Relaxed structures from a DFT study of the etch step (*N)SiF3 + H(g) → *NH + SiF3(g) (H• breaking the last Si-N back bond, from the N side; once the site has reacted with 2 HF; the site also has a dative bond to *NH2) on β-Si3N4(0001) with 6.0 NH2 and 6.0 NH per nm²

They can include metastable forms and reference structures, such as a clean host or a free molecule. Learned potentials proposed many of the starting structures, and made any amorphous part.

A slab (F3H46N68Si45, net moment 1 μB), relaxed in r2SCAN+rVV10 with the first 60 atoms held:
162
Lattice="13.1581 0 0 -6.5791 11.3953 0 0 0 22.5" pbc="T T F"
H 10.91 0.98 6
H 6.86 1.36 6
H 1.97 1.46 6
H 4.33 4.77 6
H 0.28 5.16 6
H 8.55 5.26 6
H -2.25 8.57 6
H 6.86 8.96 6
H 1.97 9.06 6
H 4.55 1.87 6.36
H -0.66 2.73 6.36
H 9.27 3 6.36
H -2.03 5.66 6.36
H 5.92 6.52 6.36
H 2.69 6.8 6.36
H 4.55 9.46 6.36
H -0.66 10.32 6.36
H -3.89 10.6 6.36
N 8.77 0 7.2
Si 10.49 0.21 7.2
Si 7.73 1.38 7.2
Si 1.52 2.21 7.2
N -0.2 2.39 7.2
N 4.61 2.43 7.2
N 8.75 2.78 7.2
N 2.19 3.8 7.2
Si 3.91 4.01 7.2
Si 1.15 5.18 7.2
Si 8.1 6.01 7.2
N -1.97 6.22 7.2
N 6.38 6.19 7.2
N 2.17 6.58 7.2
N 8.768 7.6 7.2
Si -2.67 7.81 7.2
Si 7.73 8.98 7.2
Si 1.52 9.8 7.2
N -0.2 9.99 7.2
N 4.61 10.02 7.2
N -4.41 10.38 7.2
N 4.39 0 8.65
N 10.98 1.02 8.65
N 1.97 1.37 8.65
N 6.78 1.41 8.65
Si 5.06 1.59 8.65
Si -1.15 2.42 8.65
Si 9.25 3.59 8.65
N -2.19 3.8 8.65
N 4.41 4.82 8.65
N 0.2 5.2 8.65
N 8.55 5.17 8.65
Si -1.52 5.39 8.65
Si 5.43 6.22 8.65
Si 2.67 7.38 8.65
N 4.39 7.6 8.65
N -2.17 8.62 8.65
N 1.97 8.97 8.65
N 6.78 9 8.65
Si 5.06 9.19 8.65
Si -1.15 10.02 8.65
Si -3.91 11.18 8.65
N 8.79 0.006 10.146
Si 10.513 0.207 10.121
Si 7.745 1.39 10.1
Si 1.511 2.203 10.103
N -0.217 2.395 10.122
N 4.634 2.426 10.088
N 8.764 2.791 10.096
N 2.19 3.791 10.147
Si 3.912 4.002 10.11
Si 1.155 5.183 10.11
Si 8.072 6.001 10.104
N -1.959 6.23 10.079
N 6.344 6.161 10.109
N 2.174 6.587 10.092
N 8.765 7.585 10.114
Si -2.677 7.807 10.098
Si 7.734 8.97 10.098
Si 1.516 9.807 10.105
N -0.207 9.987 10.092
N 4.627 10.015 10.101
N -4.393 10.363 10.092
N 2.018 1.34 11.493
Si 5.097 1.59 11.537
Si 9.232 3.618 11.549
Si -1.515 5.42 11.537
Si 2.676 7.398 11.547
N -2.194 8.618 11.546
N 6.795 8.985 11.548
Si -3.869 11.157 11.542
N 4.422 0.001 11.624
N 11.036 1.006 11.605
N 6.813 1.427 11.557
Si -1.178 2.453 11.56
N -2.211 3.83 11.606
N 4.341 4.792 11.592
N 0.207 5.21 11.565
N 8.516 5.18 11.557
Si 5.392 6.173 11.576
N 4.39 7.586 11.639
N 1.962 8.972 11.556
Si 5.085 9.166 11.552
Si -1.153 9.996 11.552
H 2.582 1.982 12.045
N 4.505 2.447 12.886
N 8.757 2.728 12.929
N -2.047 6.283 12.897
N 2.206 6.507 12.918
N -0.148 10 12.932
N 4.58 10.029 12.937
N -4.361 10.306 12.936
Si 10.476 0.183 13.044
Si 7.73 1.365 13.024
Si 8.104 6.015 13.023
N 6.405 6.178 12.953
Si -2.708 7.85 13.03
Si 7.73 8.976 13.01
Si 1.543 9.794 13.026
Si 3.793 3.994 13.063
Si 1.123 5.206 13.052
N 8.748 7.605 13.143
N 8.771 -0.001 13.18
N -0.378 2.676 13.174
N 2.062 3.767 13.33
H -0.613 3.641 13.446
H 4.238 1.813 13.629
H -2.359 5.659 13.635
H 2.935 6.502 13.629
H 4.224 9.387 13.645
H -0.515 10.635 13.637
H 9.353 2.93 13.721
H 6.026 6.793 13.672
H -4.434 10.926 13.734
H -1.051 2.148 13.776
Si 1.275 2.376 14.123
F 0.715 0.812 14.166
N 6.73 1.327 14.425
N 8.67 5.202 14.442
N 0.079 5.326 14.407
N 2.097 8.974 14.431
N 11.001 0.963 14.506
N 4.296 4.86 14.461
H -0.522 6.127 14.511
N -2.179 8.502 14.528
N 6.768 8.977 14.451
H 6.083 2.081 14.602
H 5.276 5.055 14.599
H 1.8 8.028 14.616
H -1.196 8.737 14.562
H 6.186 9.786 14.611
F 2.703 1.778 14.72
H 8.179 4.37 14.737
H 11.851 0.636 14.945
H -2.708 9.291 14.875
H 4.971 7.782 15.074
H 10.298 1.16 15.201
H 8.829 5.818 15.228
H 7.143 0.978 15.276
H 3.833 4.605 15.321
H 0.377 4.93 15.284
H 7.287 8.738 15.285
H 2.17 9.518 15.277
F 0.672 2.894 15.531

A slab (F3H46N68Si45, net moment 1 μB), relaxed in r2SCAN+rVV10 with the first 60 atoms held:
162
Lattice="13.1581 0 0 -6.5791 11.3953 0 0 0 22.5" pbc="T T F"
H 10.91 0.98 6
H 6.86 1.36 6
H 1.97 1.46 6
H 4.33 4.77 6
H 0.28 5.16 6
H 8.55 5.26 6
H -2.25 8.57 6
H 6.86 8.96 6
H 1.97 9.06 6
H 4.55 1.87 6.36
H -0.66 2.73 6.36
H 9.27 3 6.36
H -2.03 5.66 6.36
H 5.92 6.52 6.36
H 2.69 6.8 6.36
H 4.55 9.46 6.36
H -0.66 10.32 6.36
H -3.89 10.6 6.36
N 8.77 0 7.2
Si 10.49 0.21 7.2
Si 7.73 1.38 7.2
Si 1.52 2.21 7.2
N -0.2 2.39 7.2
N 4.61 2.43 7.2
N 8.75 2.78 7.2
N 2.19 3.8 7.2
Si 3.91 4.01 7.2
Si 1.15 5.18 7.2
Si 8.1 6.01 7.2
N -1.97 6.22 7.2
N 6.38 6.19 7.2
N 2.17 6.58 7.2
N 8.768 7.6 7.2
Si -2.67 7.81 7.2
Si 7.73 8.98 7.2
Si 1.52 9.8 7.2
N -0.2 9.99 7.2
N 4.61 10.02 7.2
N -4.41 10.38 7.2
N 4.39 0 8.65
N 10.98 1.02 8.65
N 1.97 1.37 8.65
N 6.78 1.41 8.65
Si 5.06 1.59 8.65
Si -1.15 2.42 8.65
Si 9.25 3.59 8.65
N -2.19 3.8 8.65
N 4.41 4.82 8.65
N 0.2 5.2 8.65
N 8.55 5.17 8.65
Si -1.52 5.39 8.65
Si 5.43 6.22 8.65
Si 2.67 7.38 8.65
N 4.39 7.6 8.65
N -2.17 8.62 8.65
N 1.97 8.97 8.65
N 6.78 9 8.65
Si 5.06 9.19 8.65
Si -1.15 10.02 8.65
Si -3.91 11.18 8.65
N 8.79 0.009 10.147
Si 10.514 0.207 10.122
Si 7.743 1.391 10.101
Si 1.511 2.202 10.102
N -0.217 2.397 10.122
N 4.634 2.426 10.088
N 8.765 2.791 10.096
Si 3.912 4.002 10.11
Si 1.155 5.182 10.11
Si 8.072 6 10.104
N -1.96 6.229 10.079
N 6.344 6.159 10.11
N 2.174 6.587 10.092
N 8.764 7.584 10.113
Si -2.677 7.807 10.098
Si 7.733 8.97 10.099
Si 1.517 9.81 10.104
N -0.207 9.988 10.091
N 4.626 10.015 10.101
N -4.391 10.361 10.09
N 2.19 3.791 10.15
N 2.016 1.335 11.487
Si 5.091 1.587 11.537
Si 9.234 3.617 11.549
Si -1.516 5.418 11.536
Si 2.677 7.402 11.543
N -2.192 8.617 11.545
N 6.795 8.986 11.547
Si -3.873 11.154 11.543
N 4.42 -0.001 11.625
N 11.04 1.004 11.607
N 6.809 1.429 11.559
Si -1.172 2.452 11.565
N -2.209 3.828 11.608
N 4.343 4.792 11.594
N 0.207 5.211 11.566
N 8.517 5.178 11.557
Si 5.394 6.175 11.578
N 4.39 7.586 11.636
N 1.963 8.976 11.555
Si 5.087 9.165 11.55
Si -1.154 9.995 11.551
H 2.558 1.978 12.057
N 4.487 2.441 12.886
N 8.759 2.727 12.929
N -2.047 6.282 12.895
N 2.204 6.513 12.912
N -0.149 10.001 12.932
N 4.572 10.022 12.936
N -4.366 10.303 12.936
Si 10.477 0.181 13.044
Si 7.73 1.366 13.024
Si 8.105 6.016 13.021
N 6.404 6.178 12.957
Si -2.708 7.849 13.029
Si 7.723 8.972 13.019
Si 1.541 9.796 13.025
Si 3.79 3.996 13.058
Si 1.118 5.219 13.054
N 8.75 7.604 13.14
N 8.771 0 13.181
N -0.372 2.676 13.183
N 2.063 3.785 13.341
H -0.626 3.635 13.454
H 4.217 1.809 13.631
H -2.356 5.659 13.635
H 4.198 9.378 13.633
H -0.515 10.639 13.634
H 9.35 2.935 13.724
H 2.903 6.557 13.65
H 6.046 6.824 13.661
H -4.44 10.922 13.735
H -1.037 2.134 13.782
F 0.778 0.84 14.184
Si 1.287 2.411 14.161
N 6.726 1.327 14.422
N 8.67 5.2 14.442
N 0.081 5.351 14.411
N 6.755 8.926 14.437
N 2.092 8.978 14.434
N 11.018 0.948 14.506
N 4.341 4.831 14.473
H -0.526 6.149 14.507
N -2.179 8.5 14.527
H 6.069 2.074 14.592
H 5.335 4.984 14.567
H 1.772 8.044 14.635
H -1.202 8.758 14.557
H 6.108 9.677 14.614
H 8.178 4.37 14.738
F 2.719 1.872 14.808
H 11.862 0.599 14.941
H -2.726 9.27 14.888
H 4.22 6.964 15.119
H 10.325 1.166 15.205
H 8.829 5.818 15.227
H 7.139 0.989 15.278
H 3.924 4.512 15.337
H 0.377 4.963 15.292
H 7.249 8.659 15.277
H 2.169 9.533 15.273
F 0.639 2.929 15.549

A slab (F3H46N68Si45, net moment 1 μB), relaxed in r2SCAN+rVV10 with the first 60 atoms held:
162
Lattice="13.1581 0 0 -6.5791 11.3953 0 0 0 22.5" pbc="T T F"
H 10.91 0.98 6
H 6.86 1.36 6
H 1.97 1.46 6
H 4.33 4.77 6
H 0.28 5.16 6
H 8.55 5.26 6
H -2.25 8.57 6
H 6.86 8.96 6
H 1.97 9.06 6
H 4.55 1.87 6.36
H -0.66 2.73 6.36
H 9.27 3 6.36
H -2.03 5.66 6.36
H 5.92 6.52 6.36
H 2.69 6.8 6.36
H 4.55 9.46 6.36
H -0.66 10.32 6.36
H -3.89 10.6 6.36
N 8.77 0 7.2
Si 10.49 0.21 7.2
Si 7.73 1.38 7.2
Si 1.52 2.21 7.2
N -0.2 2.39 7.2
N 4.61 2.43 7.2
N 8.75 2.78 7.2
N 2.19 3.8 7.2
Si 3.91 4.01 7.2
Si 1.15 5.18 7.2
Si 8.1 6.01 7.2
N -1.97 6.22 7.2
N 6.38 6.19 7.2
N 2.17 6.58 7.2
N 8.768 7.6 7.2
Si -2.67 7.81 7.2
Si 7.73 8.98 7.2
Si 1.52 9.8 7.2
N -0.2 9.99 7.2
N 4.61 10.02 7.2
N -4.41 10.38 7.2
N 4.39 0 8.65
N 10.98 1.02 8.65
N 1.97 1.37 8.65
N 6.78 1.41 8.65
Si 5.06 1.59 8.65
Si -1.15 2.42 8.65
Si 9.25 3.59 8.65
N -2.19 3.8 8.65
N 4.41 4.82 8.65
N 0.2 5.2 8.65
N 8.55 5.17 8.65
Si -1.52 5.39 8.65
Si 5.43 6.22 8.65
Si 2.67 7.38 8.65
N 4.39 7.6 8.65
N -2.17 8.62 8.65
N 1.97 8.97 8.65
N 6.78 9 8.65
Si 5.06 9.19 8.65
Si -1.15 10.02 8.65
Si -3.91 11.18 8.65
N 8.79 0.007 10.147
Si 10.513 0.207 10.121
Si 7.744 1.39 10.1
Si 1.511 2.202 10.103
N -0.217 2.396 10.122
N 4.634 2.426 10.088
N 8.764 2.791 10.096
N 2.19 3.791 10.149
Si 3.912 4.002 10.111
Si 1.155 5.182 10.11
Si 8.072 6 10.104
N -1.96 6.229 10.079
N 6.343 6.16 10.109
N 2.174 6.587 10.091
N 8.764 7.585 10.114
Si -2.677 7.807 10.098
Si 7.733 8.97 10.099
Si 1.516 9.808 10.104
N -0.207 9.988 10.092
N 4.626 10.015 10.101
N -4.392 10.362 10.091
N 2.017 1.337 11.49
Si 5.093 1.589 11.538
Si 9.233 3.617 11.549
Si -1.516 5.419 11.537
Si 2.677 7.399 11.545
N -2.193 8.618 11.545
N 6.795 8.986 11.547
Si -3.871 11.155 11.544
N 4.42 0.001 11.625
N 11.038 1.005 11.606
N 6.811 1.428 11.558
Si -1.174 2.453 11.563
N -2.21 3.829 11.607
N 4.343 4.791 11.593
N 0.206 5.21 11.565
N 8.515 5.177 11.557
Si 5.394 6.174 11.578
N 4.39 7.586 11.639
N 1.963 8.973 11.555
Si 5.086 9.166 11.551
Si -1.154 9.996 11.552
H 2.568 1.981 12.052
N 4.497 2.445 12.888
N 8.76 2.725 12.929
N -2.047 6.282 12.896
N 2.205 6.509 12.914
N -0.148 10.001 12.932
N 4.573 10.025 12.936
N -4.365 10.305 12.937
Si 10.476 0.183 13.044
Si 7.73 1.365 13.024
Si 8.106 6.016 13.021
N 6.405 6.182 12.957
Si -2.708 7.85 13.029
Si 7.725 8.974 13.016
Si 1.542 9.795 13.023
Si 3.792 3.997 13.063
Si 1.12 5.211 13.052
N 8.75 7.605 13.14
N -0.375 2.676 13.179
N 2.192 11.394 13.182
N 2.062 3.775 13.335
H -0.619 3.639 13.45
H 4.227 1.812 13.631
H -2.365 5.658 13.632
H 2.928 6.512 13.631
H 4.204 9.382 13.637
H -0.513 10.642 13.634
H 9.361 2.923 13.719
H 6.05 6.834 13.655
H -4.444 10.926 13.734
H -1.043 2.141 13.779
Si 1.281 2.395 14.143
F 0.747 0.827 14.176
N 6.727 1.327 14.423
N 8.675 5.198 14.439
N 0.08 5.339 14.408
N 6.758 8.932 14.44
N 2.09 8.967 14.432
N 11.009 0.958 14.505
N 4.309 4.862 14.46
H -0.531 6.133 14.506
N -2.179 8.503 14.527
H 6.076 2.079 14.594
H 5.292 5.058 14.576
H 1.766 8.028 14.608
H -1.199 8.75 14.557
H 6.119 9.692 14.613
H 8.184 4.364 14.729
F 2.712 1.827 14.768
H 11.855 0.618 14.944
H -2.717 9.285 14.877
H 4.409 7.551 15.012
H 10.31 1.173 15.2
H 8.828 5.813 15.227
H 7.143 0.99 15.278
H 3.866 4.589 15.326
H 0.375 4.945 15.288
H 7.266 8.683 15.277
H 2.125 9.512 15.281
F 0.655 2.913 15.541

A slab (F3H46N68Si45, net moment 1 μB), relaxed in r2SCAN+rVV10 with the first 60 atoms held:
162
Lattice="13.1581 0 0 -6.5791 11.3953 0 0 0 22.5" pbc="T T F"
H 10.91 0.98 6
H 6.86 1.36 6
H 1.97 1.46 6
H 4.33 4.77 6
H 0.28 5.16 6
H 8.55 5.26 6
H -2.25 8.57 6
H 6.86 8.96 6
H 1.97 9.06 6
H 4.55 1.87 6.36
H -0.66 2.73 6.36
H 9.27 3 6.36
H -2.03 5.66 6.36
H 5.92 6.52 6.36
H 2.69 6.8 6.36
H 4.55 9.46 6.36
H -0.66 10.32 6.36
H -3.89 10.6 6.36
N 8.77 0 7.2
Si 10.49 0.21 7.2
Si 7.73 1.38 7.2
Si 1.52 2.21 7.2
N -0.2 2.39 7.2
N 4.61 2.43 7.2
N 8.75 2.78 7.2
N 2.19 3.8 7.2
Si 3.91 4.01 7.2
Si 1.15 5.18 7.2
Si 8.1 6.01 7.2
N -1.97 6.22 7.2
N 6.38 6.19 7.2
N 2.17 6.58 7.2
N 8.768 7.6 7.2
Si -2.67 7.81 7.2
Si 7.73 8.98 7.2
Si 1.52 9.8 7.2
N -0.2 9.99 7.2
N 4.61 10.02 7.2
N -4.41 10.38 7.2
N 4.39 0 8.65
N 10.98 1.02 8.65
N 1.97 1.37 8.65
N 6.78 1.41 8.65
Si 5.06 1.59 8.65
Si -1.15 2.42 8.65
Si 9.25 3.59 8.65
N -2.19 3.8 8.65
N 4.41 4.82 8.65
N 0.2 5.2 8.65
N 8.55 5.17 8.65
Si -1.52 5.39 8.65
Si 5.43 6.22 8.65
Si 2.67 7.38 8.65
N 4.39 7.6 8.65
N -2.17 8.62 8.65
N 1.97 8.97 8.65
N 6.78 9 8.65
Si 5.06 9.19 8.65
Si -1.15 10.02 8.65
Si -3.91 11.18 8.65
N 8.79 0.008 10.147
Si 10.513 0.207 10.122
Si 7.744 1.391 10.1
Si 1.511 2.202 10.103
N -0.217 2.396 10.122
N 4.634 2.426 10.088
N 8.765 2.791 10.096
Si 3.912 4.002 10.11
Si 1.155 5.182 10.11
Si 8.072 6 10.104
N -1.96 6.229 10.079
N 6.344 6.159 10.109
N 2.174 6.587 10.091
N 8.764 7.584 10.114
Si -2.677 7.807 10.098
Si 7.733 8.97 10.099
Si 1.516 9.809 10.104
N -0.207 9.988 10.092
N 4.626 10.015 10.101
N -4.392 10.362 10.091
N 2.19 3.791 10.15
N 2.016 1.336 11.489
Si 5.092 1.588 11.538
Si 9.233 3.617 11.549
Si -1.516 5.419 11.537
Si 2.677 7.401 11.543
N -2.192 8.618 11.545
N 6.795 8.986 11.547
Si -3.872 11.154 11.544
N 4.42 0 11.626
N 11.04 1.004 11.607
N 6.81 1.429 11.559
Si -1.173 2.452 11.564
N -2.21 3.828 11.608
N 4.343 4.792 11.593
N 0.206 5.21 11.565
N 8.516 5.178 11.557
Si 5.394 6.175 11.577
N 4.39 7.586 11.638
N 1.963 8.974 11.555
Si 5.087 9.165 11.55
Si -1.154 9.996 11.552
H 2.563 1.98 12.055
N 4.492 2.444 12.887
N 8.759 2.726 12.93
N -2.047 6.282 12.896
N 2.204 6.511 12.912
N -0.148 10.001 12.932
N 4.572 10.022 12.936
N -4.367 10.304 12.937
Si 10.477 0.181 13.045
Si 7.73 1.365 13.024
Si 8.106 6.016 13.021
N 6.405 6.18 12.956
Si -2.708 7.85 13.029
Si 7.724 8.973 13.018
Si 1.541 9.796 13.024
Si 3.791 3.997 13.06
Si 1.119 5.215 13.052
N 8.75 7.604 13.139
N 8.772 -0.001 13.182
N -0.373 2.677 13.181
N 2.063 3.781 13.338
H -0.622 3.638 13.452
H 4.222 1.811 13.631
H -2.365 5.658 13.632
H 2.915 6.535 13.64
H 4.198 9.378 13.633
H -0.514 10.64 13.634
H 9.361 2.923 13.719
H 6.05 6.83 13.657
H -4.447 10.926 13.734
H -1.04 2.139 13.782
F 0.763 0.835 14.181
Si 1.284 2.404 14.153
N 6.726 1.326 14.423
N 8.674 5.201 14.44
N 0.081 5.346 14.41
N 6.754 8.925 14.437
N 2.092 8.973 14.432
N 11.014 0.951 14.506
N 4.327 4.848 14.466
H -0.531 6.14 14.503
N -2.18 8.503 14.527
H 6.072 2.075 14.593
H 5.317 5.017 14.569
H 1.768 8.037 14.623
H -1.2 8.751 14.557
H 6.11 9.68 14.611
H 8.187 4.366 14.733
F 2.716 1.85 14.788
H 11.863 0.61 14.939
H -2.719 9.282 14.879
H 4.275 7.158 15.099
H 10.319 1.156 15.208
H 8.829 5.817 15.227
H 7.14 0.988 15.278
H 3.899 4.551 15.332
H 0.38 4.961 15.291
H 7.254 8.667 15.276
H 2.154 9.523 15.275
F 0.647 2.922 15.546

A slab (H46N68Si44), relaxed in r2SCAN+rVV10 with the first 60 atoms held:
158
Lattice="13.1581 0 0 -6.5791 11.3953 0 0 0 22.5" pbc="T T F"
H 10.91 0.98 6
H 6.86 1.36 6
H 1.97 1.46 6
H 4.33 4.77 6
H 0.28 5.16 6
H 8.55 5.26 6
H -2.25 8.57 6
H 6.86 8.96 6
H 1.97 9.06 6
H 4.55 1.87 6.36
H -0.66 2.73 6.36
H 9.27 3 6.36
H -2.03 5.66 6.36
H 5.92 6.52 6.36
H 2.69 6.8 6.36
H 4.55 9.46 6.36
H -0.66 10.32 6.36
H -3.89 10.6 6.36
N 8.77 0 7.2
Si 10.49 0.21 7.2
Si 7.73 1.38 7.2
Si 1.52 2.21 7.2
N -0.2 2.39 7.2
N 4.61 2.43 7.2
N 8.75 2.78 7.2
N 2.19 3.8 7.2
Si 3.91 4.01 7.2
Si 1.15 5.18 7.2
Si 8.1 6.01 7.2
N -1.97 6.22 7.2
N 6.38 6.19 7.2
N 2.17 6.58 7.2
N 8.768 7.6 7.2
Si -2.67 7.81 7.2
Si 7.73 8.98 7.2
Si 1.52 9.8 7.2
N -0.2 9.99 7.2
N 4.61 10.02 7.2
N -4.41 10.38 7.2
N 4.39 0 8.65
N 10.98 1.02 8.65
N 1.97 1.37 8.65
N 6.78 1.41 8.65
Si 5.06 1.59 8.65
Si -1.15 2.42 8.65
Si 9.25 3.59 8.65
N -2.19 3.8 8.65
N 4.41 4.82 8.65
N 0.2 5.2 8.65
N 8.55 5.17 8.65
Si -1.52 5.39 8.65
Si 5.43 6.22 8.65
Si 2.67 7.38 8.65
N 4.39 7.6 8.65
N -2.17 8.62 8.65
N 1.97 8.97 8.65
N 6.78 9 8.65
Si 5.06 9.19 8.65
Si -1.15 10.02 8.65
Si -3.91 11.18 8.65
N 8.769 0.005 10.127
Si 10.489 0.203 10.103
Si 7.739 1.397 10.101
Si 1.501 2.215 10.09
N -0.223 2.39 10.104
N 4.63 2.419 10.097
N 8.761 2.799 10.1
Si 3.92 4.002 10.112
Si 1.158 5.187 10.113
Si 8.088 6.003 10.103
N -1.953 6.212 10.099
N 6.364 6.19 10.094
N 2.181 6.59 10.099
N -4.384 7.591 10.132
Si -2.663 7.796 10.103
Si 7.737 8.977 10.103
Si 1.51 9.81 10.099
N -0.214 9.985 10.095
N 4.618 10.014 10.096
N -4.39 10.367 10.091
N 2.198 3.801 10.154
N 2.032 1.34 11.45
Si 5.078 1.573 11.546
Si -3.886 11.167 11.545
N 10.975 1.004 11.557
N 6.795 1.423 11.557
Si -1.167 2.403 11.575
Si 9.253 3.605 11.563
N 4.423 4.803 11.573
N 0.225 5.217 11.58
N 8.541 5.18 11.56
Si -1.498 5.387 11.565
Si 5.424 6.218 11.556
Si 2.675 7.412 11.551
N 4.393 7.606 11.645
N -2.168 8.6 11.556
N 1.96 8.98 11.551
N 6.802 9.03 11.562
Si 5.081 9.196 11.56
Si -1.147 9.991 11.559
N -2.184 3.801 11.665
N -2.17 11.377 11.662
H 2.444 1.978 12.12
N 4.506 2.436 12.915
N 8.75 2.73 12.944
N 6.439 6.248 12.924
N -2.029 6.256 12.939
N 2.181 6.555 12.943
N -0.15 9.989 12.945
N 4.566 10.062 12.941
Si 10.466 0.235 13.028
Si 7.724 1.365 13.016
H 0.553 1.698 13.006
N -0.249 2.31 13.002
Si 8.128 6.032 13.013
Si -2.679 7.836 13.024
Si 7.726 8.991 13.033
Si 1.545 9.8 13.02
N -4.418 10.371 12.965
Si 3.96 4.053 13.066
Si 1.142 5.204 13.056
N -4.382 7.624 13.185
N 2.18 11.392 13.173
N 2.269 3.947 13.358
H 9.508 2.662 13.624
H 1.906 3.044 13.616
H -0.227 3.088 13.648
H -2.474 5.623 13.605
H 2.934 6.533 13.628
H 6.091 6.913 13.613
H 4.178 9.426 13.636
H -0.508 10.647 13.634
H 4.324 1.814 13.693
H -3.685 10.343 13.672
N 6.716 1.322 14.43
N 0.107 5.103 14.43
N 8.683 5.197 14.422
N -2.231 8.727 14.438
N 6.721 8.899 14.438
N 2.11 8.985 14.438
N 10.824 1.118 14.467
H 8.403 4.234 14.539
N 4.528 4.889 14.457
H -0.645 5.77 14.517
H 11.768 1.442 14.61
H 6.175 2.155 14.62
H 5.505 5.102 14.58
H 1.776 8.047 14.601
H -1.245 8.887 14.59
H 6.085 9.67 14.587
H 10.398 0.754 15.307
H 7.226 1.048 15.26
H 4.047 4.692 15.32
H 0.583 4.947 15.307
H 8.614 5.718 15.284
H -2.683 8.403 15.282
H 7.235 8.69 15.283
H 2.064 9.544 15.278

A slab (H46N68Si44), relaxed in r2SCAN+rVV10 with the first 60 atoms held:
158
Lattice="13.1581 0 0 -6.5791 11.3953 0 0 0 22.5" pbc="T T F"
H 10.91 0.98 6
H 6.86 1.36 6
H 1.97 1.46 6
H 4.33 4.77 6
H 0.28 5.16 6
H 8.55 5.26 6
H -2.25 8.57 6
H 6.86 8.96 6
H 1.97 9.06 6
H 4.55 1.87 6.36
H -0.66 2.73 6.36
H 9.27 3 6.36
H -2.03 5.66 6.36
H 5.92 6.52 6.36
H 2.69 6.8 6.36
H 4.55 9.46 6.36
H -0.66 10.32 6.36
H -3.89 10.6 6.36
N 8.77 0 7.2
Si 10.49 0.21 7.2
Si 7.73 1.38 7.2
Si 1.52 2.21 7.2
N -0.2 2.39 7.2
N 4.61 2.43 7.2
N 8.75 2.78 7.2
N 2.19 3.8 7.2
Si 3.91 4.01 7.2
Si 1.15 5.18 7.2
Si 8.1 6.01 7.2
N -1.97 6.22 7.2
N 6.38 6.19 7.2
N 2.17 6.58 7.2
N 8.768 7.6 7.2
Si -2.67 7.81 7.2
Si 7.73 8.98 7.2
Si 1.52 9.8 7.2
N -0.2 9.99 7.2
N 4.61 10.02 7.2
N -4.41 10.38 7.2
N 4.39 0 8.65
N 10.98 1.02 8.65
N 1.97 1.37 8.65
N 6.78 1.41 8.65
Si 5.06 1.59 8.65
Si -1.15 2.42 8.65
Si 9.25 3.59 8.65
N -2.19 3.8 8.65
N 4.41 4.82 8.65
N 0.2 5.2 8.65
N 8.55 5.17 8.65
Si -1.52 5.39 8.65
Si 5.43 6.22 8.65
Si 2.67 7.38 8.65
N 4.39 7.6 8.65
N -2.17 8.62 8.65
N 1.97 8.97 8.65
N 6.78 9 8.65
Si 5.06 9.19 8.65
Si -1.15 10.02 8.65
Si -3.91 11.18 8.65
N 8.771 0.009 10.127
Si 10.49 0.203 10.105
Si 7.738 1.398 10.102
Si 1.506 2.212 10.087
N -0.221 2.399 10.096
N 4.636 2.422 10.096
N 8.763 2.799 10.1
Si 3.917 3.998 10.108
Si 1.158 5.184 10.113
Si 8.085 6 10.105
N -1.947 6.213 10.102
N 6.358 6.182 10.101
N 2.176 6.593 10.1
N 8.772 7.588 10.13
Si -2.664 7.795 10.103
Si 7.738 8.977 10.103
Si 1.51 9.815 10.098
N -0.214 9.984 10.095
N 4.618 10.014 10.097
N -4.385 10.364 10.091
N 2.196 3.801 10.152
N 2.051 1.339 11.432
Si 5.074 1.574 11.548
Si 2.671 7.422 11.547
N 1.964 8.991 11.55
Si -3.884 11.17 11.545
N 10.976 1.003 11.565
N 6.794 1.418 11.556
Si -1.165 2.396 11.565
Si 9.256 3.604 11.564
N 4.391 4.807 11.574
N 0.232 5.194 11.587
N 8.543 5.178 11.561
Si -1.493 5.385 11.568
Si 5.414 6.211 11.563
N -2.173 8.601 11.556
N 6.799 9.026 11.561
Si 5.079 9.196 11.562
Si -1.147 9.989 11.561
N -2.177 3.798 11.663
N 4.389 7.605 11.65
N -2.167 11.375 11.668
H 2.283 1.963 12.199
N 4.536 2.447 12.923
N 8.747 2.729 12.942
N 6.431 6.223 12.933
N -2.026 6.26 12.936
N 2.155 6.593 12.946
N -0.151 9.979 12.948
N 4.564 10.065 12.944
Si 10.456 0.236 13.033
H 0.217 1.288 12.969
Si 7.719 1.365 13.018
N -0.187 2.224 12.975
H 0.628 2.829 12.952
Si 8.125 6.025 13.016
Si -2.685 7.836 13.023
Si 7.721 8.989 13.032
Si 1.543 9.797 13.025
N -4.432 10.378 12.964
Si 3.932 4.041 13.056
Si 1.141 5.24 13.079
N -4.389 7.621 13.181
N 2.176 11.391 13.18
N 2.217 3.895 13.314
H 9.504 2.658 13.624
H -2.44 5.631 13.623
H 2.896 6.587 13.642
H 6.082 6.883 13.627
H 4.181 9.426 13.64
H -0.51 10.636 13.638
H 4.309 1.818 13.683
H -3.711 10.365 13.682
H 2.036 3.401 14.183
N 10.855 1.159 14.43
N 6.717 1.314 14.434
N 8.688 5.196 14.425
N -2.242 8.725 14.439
N 6.718 8.894 14.438
H 11.759 1.612 14.485
H 8.396 4.237 14.549
N 4.452 4.863 14.468
N 0.235 5.271 14.539
H -0.502 5.965 14.538
N 2.111 8.996 14.45
H 6.156 2.134 14.622
H 5.419 5.079 14.644
H -1.258 8.889 14.597
H 6.086 9.666 14.597
H 1.758 8.072 14.654
H -0.181 4.384 14.801
H 10.507 0.826 15.315
H 7.227 1.043 15.264
H 3.879 4.849 15.296
H 8.618 5.722 15.285
H -2.699 8.405 15.282
H 7.231 8.674 15.281
H 2.094 9.58 15.275
